Relaxed structures from a DFT study of interstitial H in amorphous In-Ga oxide (In:Ga = 1:1)

They can include metastable forms and reference structures, such as a clean host or a free molecule. Learned potentials proposed many of the starting structures, and made any amorphous part.

A periodic cell (Ga36HIn36O108, charge +1), relaxed in HSE06:
181
Lattice="13.2648 0 0 0 13.2648 0 0 0 13.2648" pbc="T T T"
In 3.511 0.337 0.212
In 3.309 3.482 0.285
O 8.033 4.716 0.3
Ga 6.956 3.223 0.376
O 1.206 3.782 0.441
O 7.7 11.955 0.605
O 8.089 1.851 0.803
Ga 7.034 6.175 0.786
In 7.519 9.698 0.809
O 11.859 8.256 0.921
O 9.579 9.862 0.94
In 12.716 2.54 0.969
O 8.089 7.68 0.97
O 5.301 3.232 1.118
O 4.52 12.118 1.153
O 3.343 5.25 1.434
In 4.184 10.079 1.396
Ga 10.439 11.466 1.366
O 2.748 1.676 1.526
O 10.616 2.718 1.457
In 0.586 8.449 1.539
O 4.135 8.056 1.558
In 0.717 12.061 1.644
O 10.289 5.521 1.667
O 1.887 10.153 1.662
Ga 6.285 12.227 1.75
O 13.078 0.687 1.98
In 10.066 7.754 1.95
O 9.906 13.01 2.214
O 12.091 11.327 2.307
In 1.466 4.852 2.473
O 6.429 5.788 2.505
O 6.466 10.509 2.456
O 0.707 6.729 2.594
O 6.445 0.467 2.725
In 8.396 1.15 2.764
O 13.153 3.55 2.762
Ga 10.224 3.973 2.783
In 4.89 4.255 2.914
In 11.543 0.317 3.335
Ga 2.405 1.845 3.302
O 10.5 9.434 3.356
O 2.902 3.594 3.509
In 4.261 7.606 3.569
O 4.165 9.914 3.59
O 1.58 12.123 3.566
O 8.91 2.958 3.71
O 0.218 9.211 3.723
O 9.021 7.356 3.812
Ga 7.268 6.665 3.887
Ga 12.041 10.327 3.938
In 2.14 10.121 3.959
O 5.894 2.948 4.329
O 4.33 5.662 4.349
O 6.164 8.042 4.322
O 3.496 0.901 4.437
O 10.987 4.532 4.362
In 5.508 0.874 4.555
In 0.422 7.159 4.629
O 2.485 7.94 4.639
In 6.065 10.182 4.565
O 0.999 1.636 4.654
O 11.322 1.839 4.677
O 8.818 0.489 4.802
In 12.79 3.43 4.783
O 1.154 5.176 4.846
O 12.332 12.163 4.83
Ga 9.617 9.069 4.885
Ga 0.724 13.032 4.891
O 7.761 5.413 5.153
O 6.132 12.253 5.186
In 9.924 6.014 5.305
Ga 9.565 2.122 5.379
Ga 2.926 5.119 5.422
O 11.777 7.064 5.36
O 8.19 10.181 5.372
Ga 6.874 3.869 5.57
O 11.364 9.859 5.735
O 2.297 10.09 6.035
In 8.056 12.254 6.024
In 2.611 1.572 6.265
O 7.931 2.63 6.435
O 9.515 7.98 6.433
Ga 2.621 8.262 6.54
O 1.626 13.008 6.491
O 2.731 3.667 6.615
O 3.426 6.489 6.734
O 5.897 9.48 6.699
O 4.607 1.482 6.904
O 12.852 3.85 6.923
O 0.872 7.718 6.929
O 5.68 4.363 6.987
In 11.605 11.447 6.97
In 11.617 8.1 7.117
O 10.298 2.338 7.25
O 9.93 5.179 7.218
Ga 2.161 11.413 7.229
In 7.777 8.819 7.25
O 9.696 12.329 7.334
O 12.097 0.1 7.401
In 5.244 6.322 7.611
Ga 11.17 3.909 7.749
Ga 1.234 3.753 7.774
O 7.206 6.846 7.837
O 3.897 11.697 7.761
Ga 4.926 3.011 7.93
O 6.961 12.303 7.911
Ga 4.84 10.136 7.991
O 3.534 8.811 8.122
Ga 10.505 0.713 8.217
O 0.569 11.242 8.153
O 1.487 1.975 8.26
Ga 8.077 2.401 8.292
In 5.215 13.253 8.257
Ga 8.605 5.73 8.43
Ga 0.863 6.811 8.538
O 11.502 9.728 8.539
O 12.309 6.824 8.608
O 8.43 10.079 8.696
In 0.196 0.152 8.871
O 6.304 2.114 8.859
O 1.751 5.203 8.857
O 8.812 0.871 9.028
Ga 8.378 12.118 9.112
O 8.351 4.022 9.219
O 9.582 6.958 9.4
O 3.899 3.378 9.489
O 11.398 4.163 9.541
O 4.819 6.035 9.649
Ga 9.981 9.936 9.636
O 11.634 1.044 9.784
In 0.057 9.996 9.753
O 5.082 10.168 9.835
O 4.251 0.601 9.92
O 1.414 8.011 9.856
Ga 3.288 5.083 10.033
O 10.042 11.757 9.967
In 3.29 9.057 10.226
O 1.638 0.093 10.281
In 2.444 1.934 10.257
In 11.377 6.12 10.302
O 12.837 11.845 10.735
In 5.441 1.967 10.842
O 7.393 11.631 10.819
O 0.736 3.027 10.92
O 7.538 5.906 10.915
O 1.891 10.409 10.87
In 11.849 2.772 10.999
Ga 8.733 7.393 11.032
O 7.039 8.312 10.966
Ga 8.125 4.188 11.12
Ga 6.393 10.047 11.118
O 0.032 5.992 11.212
Ga 5.816 6.849 11.15
O 9.687 9.04 11.204
O 12.553 8.815 11.3
In 11.097 12.878 11.419
O 4.161 7.789 11.509
Ga 1.282 12.022 11.451
Ga 0.67 7.649 11.579
H 5.535 12.881 11.584
O 6.754 3.141 11.77
O 2.738 4.998 11.785
O 9.229 0.466 12.05
O 9.659 3.467 11.961
O 10.142 6.37 11.994
O 3.621 1.969 12.13
Ga 0.746 4.51 12.054
O 5.953 0.273 12.16
Ga 7.724 12.771 12.255
O 11.599 1.411 12.615
O 12.075 4.154 12.703
In 11.104 9.428 12.656
O 5.613 6.171 12.888
O 5.834 10.002 12.9
O 11.264 11.491 12.977
O 1.615 7.698 13.098
O 1.739 12.539 13.131
Ga 9.756 1.91 13.153
Ga 10.338 4.913 13.161
In 3.572 6.792 13.263

A periodic cell (Ga36HIn36O108, charge +1), relaxed in r2SCAN:
181
Lattice="13.2648 0 0 0 13.2648 0 0 0 13.2648" pbc="T T T"
In 3.831 0.269 0.111
O 8.004 4.712 0.168
Ga 6.92 3.182 0.324
In 3.319 3.396 0.324
O 1.22 3.753 0.418
O 7.682 11.919 0.662
O 8.091 1.886 0.838
Ga 7.012 6.153 0.755
In 7.503 9.687 0.807
In 12.712 2.56 0.944
O 8.069 7.654 0.95
O 11.844 8.198 0.9
O 9.575 9.835 0.9
O 5.311 3.202 1.137
In 4.159 10.031 1.346
Ga 10.411 11.462 1.337
O 2.842 1.537 1.448
O 3.36 5.213 1.429
O 4.513 12.055 1.372
O 10.621 2.608 1.536
O 4.149 8.004 1.545
In 0.568 8.443 1.51
O 1.898 10.134 1.643
In 0.792 12.101 1.608
O 10.237 5.474 1.674
In 10.045 7.727 1.927
Ga 6.299 12.164 1.872
O 13.145 0.721 1.961
O 12.112 11.346 2.239
O 9.882 13.004 2.182
In 1.48 4.812 2.467
O 6.441 5.741 2.484
O 6.569 10.443 2.546
O 0.754 6.712 2.552
O 13.077 3.604 2.737
O 6.441 0.461 2.766
In 8.381 1.168 2.784
Ga 10.252 3.936 2.809
In 4.884 4.224 2.926
In 11.533 0.379 3.241
Ga 2.444 1.73 3.211
O 10.459 9.463 3.302
O 2.896 3.492 3.429
In 4.245 7.581 3.565
O 4.167 9.856 3.604
O 1.56 12.124 3.565
O 0.187 9.186 3.651
O 8.912 2.966 3.762
O 9.018 7.351 3.804
Ga 12.029 10.331 3.842
Ga 7.271 6.628 3.868
In 2.125 10.105 3.892
O 5.903 2.943 4.344
O 3.479 0.829 4.433
O 10.997 4.517 4.39
O 4.3 5.633 4.368
O 6.155 7.972 4.354
In 5.498 0.871 4.59
O 0.995 1.641 4.602
In 0.411 7.143 4.573
In 6.069 10.114 4.592
O 11.343 1.809 4.703
O 2.459 7.937 4.651
O 8.807 0.479 4.8
In 12.809 3.424 4.782
O 1.162 5.159 4.824
Ga 9.603 9.039 4.842
O 12.275 12.18 4.779
Ga 0.674 13.05 4.859
O 7.768 5.4 5.157
O 6.09 12.21 5.199
In 9.916 5.995 5.326
O 11.776 7.047 5.316
Ga 9.578 2.094 5.409
O 8.199 10.156 5.404
Ga 2.905 5.177 5.481
Ga 6.894 3.85 5.587
O 11.377 9.823 5.655
O 2.05 10.116 5.979
In 8 12.25 6.021
In 2.594 1.617 6.214
O 9.56 7.971 6.423
O 7.938 2.605 6.473
Ga 2.564 8.32 6.536
O 1.565 13.038 6.474
O 2.71 3.7 6.623
O 5.897 9.353 6.722
O 4.617 1.543 6.839
O 3.394 6.548 6.772
In 11.417 11.501 6.757
O 12.845 3.86 6.932
O 0.823 7.744 6.928
O 5.702 4.379 6.999
Ga 2.353 11.501 7.037
In 11.681 8.126 7.065
O 9.905 5.142 7.234
O 10.334 2.285 7.27
In 7.826 8.794 7.267
O 9.656 12.422 7.262
O 4.072 11.739 7.525
O 12.13 13.218 7.51
In 5.268 6.365 7.557
Ga 1.22 3.773 7.799
Ga 11.16 3.888 7.757
O 7.234 6.835 7.837
Ga 4.92 3.04 7.949
O 6.944 12.239 7.94
Ga 4.911 10.166 7.982
O 3.446 8.986 8.074
In 5.255 0.062 8.21
O 1.48 1.981 8.247
Ga 10.49 0.669 8.262
Ga 8.061 2.394 8.337
Ga 8.596 5.703 8.469
Ga 0.838 6.832 8.539
O 11.604 9.839 8.469
O 1.219 11.353 8.528
O 12.288 6.895 8.629
O 8.468 10.111 8.676
In 0.211 0.278 8.942
O 6.279 2.074 8.87
O 1.724 5.242 8.853
O 8.782 0.854 9.073
Ga 8.3 12.143 9.217
O 8.348 4.003 9.261
H 1.836 11.327 9.304
O 3.852 3.462 9.425
O 9.573 6.988 9.377
O 11.383 4.199 9.54
O 4.79 6.152 9.61
Ga 10.039 9.993 9.578
O 4.15 0.631 9.806
O 11.604 1.08 9.799
In 0.026 9.975 9.803
O 5.075 10.199 9.822
O 1.399 8.052 9.853
O 10.048 11.816 9.9
Ga 3.292 5.146 10.006
In 3.293 9.063 10.208
In 2.47 2.013 10.266
In 11.349 6.159 10.307
O 1.531 0.232 10.459
O 12.826 11.83 10.743
O 7.521 5.949 10.839
O 1.934 10.506 10.838
In 5.483 1.743 10.915
O 0.697 3.079 10.868
O 7.354 11.694 10.876
In 11.798 2.815 11.02
Ga 8.716 7.448 11.002
O 7.036 8.382 10.996
Ga 5.812 6.898 11.129
O 9.726 9.075 11.13
Ga 8.084 4.223 11.177
O 0.012 5.989 11.198
Ga 6.346 10.119 11.156
O 12.547 8.78 11.325
In 11.036 12.89 11.426
O 4.174 7.85 11.536
Ga 1.248 12.073 11.541
Ga 0.677 7.62 11.583
O 6.717 3.128 11.726
O 2.711 5.074 11.755
O 9.665 3.452 11.959
Ga 0.766 4.519 12.037
O 10.104 6.409 12.008
O 9.144 0.439 12.098
O 3.634 2.018 12.073
Ga 7.531 12.857 12.368
O 5.846 0.382 12.467
O 11.574 1.401 12.616
O 12.059 4.178 12.74
In 11.083 9.412 12.654
O 5.604 6.149 12.842
O 5.775 10.01 12.93
O 11.255 11.487 12.954
O 1.634 7.718 13.083
Ga 9.737 1.88 13.174
Ga 10.297 4.923 13.152
In 3.562 6.741 13.238
O 1.914 12.498 13.156

A periodic cell (Ga36HIn36O108, charge +1), relaxed in HSE06:
181
Lattice="13.2648 0 0 0 13.2648 0 0 0 13.2648" pbc="T T T"
In 3.821 0.254 0.107
O 7.971 4.716 0.174
Ga 6.916 3.183 0.339
In 3.304 3.363 0.367
O 1.214 3.737 0.4
O 7.675 11.918 0.664
Ga 7.007 6.161 0.77
In 7.505 9.687 0.833
O 8.102 1.901 0.855
In 12.713 2.559 0.939
O 11.829 8.215 0.909
O 9.57 9.843 0.91
O 8.067 7.66 0.984
O 5.307 3.209 1.152
Ga 10.416 11.466 1.337
O 4.517 12.035 1.346
O 3.338 5.208 1.397
In 4.152 10.022 1.363
O 2.849 1.504 1.457
O 10.632 2.628 1.512
In 0.559 8.432 1.508
O 4.113 8.006 1.558
O 1.886 10.12 1.649
In 0.796 12.089 1.609
O 10.232 5.474 1.653
O 13.125 0.701 1.928
In 10.04 7.725 1.933
Ga 6.292 12.159 1.865
O 12.119 11.328 2.228
O 9.894 12.991 2.218
In 1.481 4.823 2.458
O 6.441 5.746 2.498
O 0.729 6.709 2.552
O 6.568 10.45 2.556
O 13.113 3.583 2.732
O 6.452 0.448 2.766
In 8.389 1.151 2.785
Ga 10.238 3.936 2.792
In 4.894 4.224 2.934
In 11.554 0.375 3.237
Ga 2.454 1.735 3.216
O 10.469 9.44 3.312
O 2.904 3.495 3.374
In 4.246 7.586 3.571
O 4.167 9.855 3.606
O 1.574 12.112 3.553
O 0.196 9.184 3.659
O 8.925 2.946 3.751
O 9.023 7.342 3.816
Ga 12.033 10.319 3.833
Ga 7.271 6.628 3.883
In 2.127 10.095 3.896
O 4.278 5.635 4.341
O 3.499 0.859 4.444
O 5.903 2.938 4.361
O 11.003 4.532 4.356
O 6.15 7.977 4.351
In 5.51 0.863 4.575
O 1.008 1.629 4.587
In 0.412 7.14 4.57
In 6.07 10.118 4.596
O 11.339 1.81 4.674
O 2.46 7.933 4.654
O 8.77 0.486 4.814
In 12.799 3.421 4.76
O 1.17 5.17 4.807
Ga 9.602 9.041 4.847
O 12.296 12.186 4.764
Ga 0.701 13.043 4.847
O 7.774 5.39 5.156
O 6.096 12.213 5.202
In 9.933 5.995 5.321
O 11.791 7.047 5.339
Ga 9.576 2.081 5.403
O 8.203 10.159 5.401
Ga 2.903 5.193 5.479
Ga 6.897 3.845 5.601
O 11.385 9.836 5.656
O 2.104 10.115 5.978
In 7.997 12.247 6.033
In 2.6 1.619 6.218
O 9.566 7.981 6.425
O 7.954 2.623 6.493
Ga 2.572 8.313 6.539
O 1.594 13.034 6.454
O 2.688 3.7 6.594
O 5.92 9.391 6.73
In 11.422 11.514 6.737
O 3.429 6.551 6.756
O 4.6 1.536 6.877
O 12.845 3.854 6.905
O 0.836 7.745 6.937
O 5.698 4.363 7.013
Ga 2.358 11.5 7.047
In 11.682 8.141 7.066
O 10.362 2.269 7.239
O 9.912 5.131 7.218
O 9.671 12.426 7.241
In 7.828 8.792 7.268
O 12.14 13.196 7.53
In 5.271 6.333 7.588
O 4.069 11.729 7.566
Ga 11.165 3.872 7.735
Ga 1.216 3.776 7.78
O 7.232 6.828 7.821
O 6.954 12.285 7.949
Ga 4.925 3.025 7.974
Ga 4.905 10.15 7.995
O 3.456 8.964 8.085
In 5.242 0.055 8.228
Ga 10.494 0.668 8.249
O 1.473 1.988 8.243
Ga 8.048 2.396 8.354
Ga 8.595 5.689 8.445
Ga 0.829 6.848 8.55
O 11.607 9.844 8.477
O 1.21 11.355 8.522
O 12.281 6.926 8.639
O 8.473 10.114 8.663
O 1.714 5.253 8.829
O 6.278 2.074 8.897
In 0.205 0.297 8.955
O 8.795 0.861 9.062
Ga 8.293 12.152 9.231
O 8.338 4.01 9.268
H 1.821 11.312 9.299
O 3.829 3.471 9.415
O 9.564 6.954 9.371
O 11.392 4.178 9.519
O 4.782 6.15 9.622
Ga 10.037 10.002 9.572
O 4.159 0.654 9.818
O 11.604 1.083 9.793
In 0.013 10.001 9.817
O 5.074 10.18 9.833
O 1.387 8.062 9.866
O 10.034 11.819 9.909
Ga 3.273 5.154 9.998
In 3.283 9.065 10.211
In 2.473 2.021 10.268
In 11.338 6.127 10.28
O 1.534 0.246 10.452
O 1.943 10.531 10.801
O 12.829 11.854 10.752
In 5.477 1.745 10.942
O 0.702 3.085 10.855
O 7.506 5.954 10.86
O 7.346 11.691 10.881
In 11.816 2.811 11.011
Ga 8.717 7.436 10.985
O 7.043 8.382 10.993
Ga 5.807 6.911 11.144
O 9.756 9.049 11.108
Ga 8.07 4.234 11.194
O 13.25 5.997 11.204
Ga 6.344 10.111 11.168
O 12.588 8.849 11.377
In 11.023 12.899 11.426
O 4.159 7.852 11.533
Ga 1.258 12.085 11.528
Ga 0.66 7.624 11.587
O 6.719 3.116 11.739
O 2.683 5.1 11.733
O 9.656 3.472 11.967
Ga 0.777 4.525 12.022
O 10.111 6.391 11.98
O 9.132 0.446 12.105
O 3.626 2.02 12.087
Ga 7.526 12.852 12.373
O 5.836 0.371 12.469
O 11.561 1.411 12.596
O 12.066 4.167 12.722
In 11.069 9.417 12.658
O 5.599 6.194 12.862
O 5.794 9.991 12.947
O 11.217 11.489 12.941
Ga 10.329 4.926 13.137
O 1.617 7.704 13.088
Ga 9.73 1.9 13.161
In 3.551 6.746 13.238
O 1.912 12.482 13.153

A periodic cell (Ga36HIn36O108, charge +1), relaxed in r2SCAN:
181
Lattice="13.2648 0 0 0 13.2648 0 0 0 13.2648" pbc="T T T"
In 3.53 6.716 0.014
In 3.808 0.25 0.122
In 3.286 3.383 0.226
Ga 6.907 3.186 0.295
O 8.011 4.689 0.255
O 1.183 3.716 0.424
O 7.66 11.941 0.699
O 8.026 1.818 0.772
Ga 7.028 6.161 0.786
In 12.661 2.528 0.93
O 8.089 7.673 0.934
O 11.837 8.234 0.92
In 7.518 9.707 0.867
O 9.588 9.882 0.942
O 5.275 3.19 1.076
In 4.111 10.015 1.326
O 2.838 1.557 1.419
O 10.554 2.747 1.39
O 3.312 5.168 1.416
Ga 10.47 11.476 1.361
O 4.491 12.043 1.391
In 0.56 8.435 1.532
O 4.097 7.995 1.572
O 1.879 10.13 1.632
In 0.792 12.086 1.576
O 10.258 5.526 1.68
Ga 6.268 12.145 1.894
O 13.137 0.705 1.958
In 10.049 7.75 1.964
O 9.947 13.042 2.177
O 12.121 11.366 2.323
In 1.418 4.793 2.444
O 6.399 5.821 2.507
O 0.675 6.692 2.56
O 6.636 10.484 2.644
In 8.394 1.127 2.723
O 12.986 3.599 2.725
O 6.46 0.403 2.84
Ga 10.248 3.972 2.774
In 4.859 4.238 2.86
Ga 2.433 1.738 3.186
In 11.597 0.292 3.329
O 2.858 3.504 3.443
O 10.471 9.47 3.36
O 1.595 12.097 3.538
O 8.902 2.948 3.639
In 4.266 7.582 3.586
O 4.183 9.878 3.584
O 0.203 9.19 3.707
O 8.972 7.385 3.818
Ga 7.228 6.668 3.921
In 2.145 10.088 3.935
Ga 12.041 10.328 3.937
O 5.904 3.01 4.302
O 4.305 5.612 4.327
O 3.491 0.84 4.381
O 10.916 4.473 4.431
O 6.127 8.012 4.469
In 5.513 0.96 4.593
O 0.988 1.608 4.593
In 0.382 7.13 4.599
O 2.456 7.889 4.621
O 11.312 1.801 4.705
In 6.03 10.182 4.654
O 8.766 0.5 4.797
In 12.782 3.413 4.777
O 1.119 5.133 4.787
Ga 9.586 9.124 4.901
O 12.37 12.141 4.855
Ga 0.766 13.009 4.878
O 7.713 5.426 5.199
Ga 9.543 2.163 5.296
In 9.872 6.026 5.3
O 11.729 7.067 5.328
Ga 2.89 5.099 5.387
O 8.161 10.246 5.432
O 5.97 12.341 5.54
Ga 6.817 3.882 5.628
O 11.353 9.864 5.737
O 2.309 10.025 6.025
In 8.08 12.315 6.114
In 2.607 1.616 6.179
O 8.008 2.687 6.391
O 9.475 8.012 6.438
Ga 2.597 8.186 6.526
O 1.716 12.979 6.46
O 2.673 3.666 6.563
O 4.714 1.532 6.687
O 3.403 6.425 6.708
O 5.884 9.605 6.771
O 12.851 3.898 6.909
O 0.832 7.686 6.908
In 11.67 11.476 6.963
O 5.684 4.229 7.121
In 11.588 8.108 7.106
O 9.925 5.259 7.243
Ga 2.059 11.34 7.207
O 10.304 2.422 7.338
In 7.75 8.848 7.29
O 9.784 12.386 7.323
O 12.192 0.168 7.376
In 5.211 6.21 7.64
In 5.082 12.982 7.678
Ga 1.229 3.77 7.764
Ga 11.208 4.028 7.759
O 7.156 6.877 7.853
O 3.731 11.509 7.935
O 7.06 12.686 8.037
Ga 4.962 2.789 8.08
Ga 4.751 9.973 8.093
O 0.459 11.197 8.093
Ga 10.595 0.713 8.212
O 1.477 1.982 8.211
Ga 8.468 2.555 8.222
O 3.497 8.64 8.158
Ga 8.597 5.833 8.453
Ga 0.81 6.797 8.531
O 12.255 6.787 8.579
O 11.448 9.717 8.558
H 6.768 1.178 8.652
O 8.349 10.184 8.716
In 0.238 0.169 8.918
O 6.641 2.134 8.854
O 1.719 5.212 8.86
O 8.96 0.956 9.103
O 8.41 4.126 9.223
O 4.406 1.002 9.263
Ga 8.367 12.219 9.285
O 9.549 7.084 9.422
O 3.882 3.481 9.454
O 11.385 4.224 9.558
Ga 9.915 9.933 9.628
O 4.765 6.138 9.688
O 11.69 1.042 9.799
In 13.257 10.014 9.778
O 1.352 7.993 9.857
O 5.031 10.092 9.907
Ga 3.265 5.126 10.04
O 10.054 11.755 9.986
O 1.869 0.03 10.159
In 2.463 1.993 10.168
In 11.337 6.186 10.334
In 3.225 8.981 10.28
O 12.906 11.945 10.708
In 5.488 1.671 10.892
O 0.707 3.003 10.896
O 7.502 5.934 10.9
O 1.84 10.381 10.856
O 7.344 11.677 10.898
In 11.793 2.789 10.986
Ga 8.074 4.199 11.107
Ga 8.688 7.43 11.091
O 7.005 8.354 11.057
O 0.003 5.976 11.207
Ga 5.79 6.878 11.191
O 9.617 9.094 11.233
Ga 6.342 10.096 11.197
O 12.475 8.762 11.274
Ga 1.38 12.058 11.416
In 11.076 12.877 11.439
Ga 0.625 7.632 11.587
O 4.152 7.82 11.617
O 6.699 3.108 11.684
O 2.693 5.002 11.791
O 9.623 3.442 11.921
O 3.617 1.923 11.984
Ga 0.715 4.484 12.041
O 10.089 6.38 12.027
O 9.14 0.396 12.08
O 5.797 0.303 12.407
Ga 7.526 12.833 12.383
O 11.544 1.395 12.603
O 12.042 4.157 12.696
In 11.07 9.42 12.663
O 5.596 6.12 12.9
O 5.779 10.012 12.993
O 11.347 11.483 12.986
Ga 9.69 1.876 13.118
O 1.594 7.701 13.087
O 1.911 12.513 13.087
Ga 10.272 4.879 13.172

A periodic cell (Ga36HIn36O108, charge +1), relaxed in HSE06:
181
Lattice="13.2648 0 0 0 13.2648 0 0 0 13.2648" pbc="T T T"
In 3.527 6.735 0.015
In 3.795 0.248 0.126
In 3.274 3.377 0.239
O 7.976 4.696 0.233
Ga 6.9 3.185 0.302
O 1.177 3.712 0.408
O 7.644 11.943 0.707
O 8.04 1.841 0.796
Ga 7.022 6.167 0.792
In 12.668 2.528 0.93
O 11.819 8.243 0.93
In 7.511 9.71 0.896
O 8.076 7.68 0.978
O 9.576 9.882 0.95
O 5.267 3.207 1.078
O 2.841 1.551 1.421
O 10.576 2.729 1.401
O 3.3 5.173 1.387
In 4.1 10.017 1.354
Ga 10.471 11.47 1.37
O 4.492 12.033 1.37
In 0.55 8.426 1.531
O 4.079 8.005 1.585
O 1.869 10.116 1.641
In 0.794 12.075 1.585
O 10.239 5.515 1.652
O 13.114 0.685 1.938
Ga 6.256 12.148 1.9
In 10.038 7.751 1.967
O 9.948 13.015 2.224
O 12.132 11.339 2.303
In 1.429 4.806 2.436
O 6.411 5.805 2.513
O 0.671 6.694 2.565
In 8.394 1.108 2.728
O 13.043 3.574 2.722
O 6.622 10.495 2.656
O 6.461 0.399 2.849
Ga 10.22 3.967 2.755
In 4.862 4.241 2.863
Ga 2.442 1.756 3.187
In 11.603 0.308 3.327
O 2.867 3.516 3.407
O 10.473 9.463 3.371
O 1.607 12.084 3.529
O 8.905 2.928 3.634
In 4.262 7.59 3.592
O 4.178 9.881 3.601
O 0.206 9.186 3.711
O 8.987 7.372 3.825
Ga 7.237 6.665 3.919
In 2.14 10.08 3.945
Ga 12.045 10.325 3.927
O 5.896 3.007 4.315
O 4.283 5.621 4.301
O 3.5 0.869 4.386
O 10.929 4.5 4.378
O 6.13 8.014 4.437
In 5.514 0.956 4.599
O 0.998 1.603 4.577
In 0.385 7.13 4.6
O 2.458 7.893 4.63
O 11.306 1.813 4.697
In 6.034 10.174 4.662
O 8.744 0.497 4.809
In 12.773 3.422 4.756
O 1.126 5.147 4.782
O 12.382 12.156 4.83
Ga 9.593 9.129 4.911
Ga 0.786 13.008 4.859
O 7.723 5.422 5.192
Ga 9.533 2.144 5.293
In 9.894 6.025 5.295
Ga 2.89 5.123 5.392
O 11.744 7.07 5.35
O 8.162 10.241 5.436
O 5.984 12.347 5.54
Ga 6.826 3.881 5.626
O 11.368 9.876 5.736
O 2.287 10.028 6.029
In 8.08 12.305 6.121
In 2.604 1.619 6.178
O 8.023 2.701 6.395
O 9.486 8.022 6.443
O 1.73 12.98 6.439
O 2.658 3.669 6.54
Ga 2.597 8.191 6.534
O 4.697 1.523 6.709
O 3.443 6.441 6.7
O 5.896 9.586 6.778
O 12.847 3.883 6.888
O 0.845 7.673 6.915
In 11.682 11.485 6.949
O 5.688 4.222 7.12
In 11.594 8.121 7.109
O 9.933 5.237 7.226
Ga 2.067 11.351 7.207
O 10.301 2.4 7.346
In 7.759 8.839 7.298
O 9.799 12.378 7.298
O 12.192 0.154 7.401
Ga 1.226 3.77 7.747
Ga 11.209 3.999 7.746
In 5.227 6.188 7.652
In 5.092 12.995 7.7
O 7.165 6.863 7.837
O 3.756 11.513 7.902
O 7.056 12.649 8.038
Ga 4.968 2.786 8.086
Ga 4.757 9.973 8.093
O 0.476 11.217 8.106
Ga 10.582 0.691 8.217
O 1.478 1.988 8.209
Ga 8.471 2.55 8.227
O 3.482 8.666 8.162
Ga 8.602 5.81 8.432
Ga 0.808 6.808 8.544
O 12.256 6.82 8.594
O 11.467 9.73 8.559
H 6.771 1.185 8.671
O 8.367 10.171 8.713
O 1.713 5.216 8.842
In 0.224 0.175 8.938
O 6.641 2.138 8.852
O 8.941 0.937 9.088
O 8.418 4.119 9.232
O 4.425 0.999 9.29
Ga 8.346 12.204 9.302
O 3.868 3.478 9.437
O 9.547 7.049 9.407
O 11.402 4.202 9.543
Ga 9.932 9.946 9.623
O 4.763 6.128 9.685
O 11.674 1.038 9.806
In 13.262 10.043 9.789
O 1.351 7.997 9.87
O 5.031 10.086 9.909
Ga 3.258 5.124 10.029
O 10.04 11.764 9.991
O 1.848 0.058 10.174
In 2.462 2.003 10.165
In 11.33 6.151 10.309
In 3.219 8.991 10.276
O 12.904 11.962 10.724
O 1.857 10.41 10.827
In 5.475 1.673 10.917
O 0.708 3.009 10.883
O 7.49 5.936 10.899
O 7.334 11.67 10.911
In 11.811 2.782 10.984
O 7.008 8.353 11.049
Ga 8.065 4.208 11.125
Ga 8.689 7.422 11.059
O 13.245 5.987 11.218
Ga 5.785 6.885 11.192
O 9.651 9.067 11.208
Ga 6.332 10.086 11.211
O 12.518 8.834 11.319
Ga 1.382 12.069 11.419
In 11.06 12.883 11.446
Ga 0.613 7.639 11.59
O 4.133 7.813 11.597
O 6.702 3.093 11.689
O 2.68 5.003 11.77
O 9.618 3.456 11.934
O 3.607 1.927 11.991
Ga 0.725 4.489 12.026
O 10.093 6.368 11.994
O 9.128 0.403 12.098
O 5.788 0.303 12.415
Ga 7.518 12.83 12.393
O 11.537 1.403 12.593
O 12.046 4.145 12.685
In 11.058 9.422 12.668
O 5.591 6.165 12.909
O 5.79 9.993 13.008
O 11.298 11.483 12.977
Ga 9.69 1.892 13.118
Ga 10.299 4.888 13.148
O 1.581 7.691 13.093
O 1.909 12.499 13.096
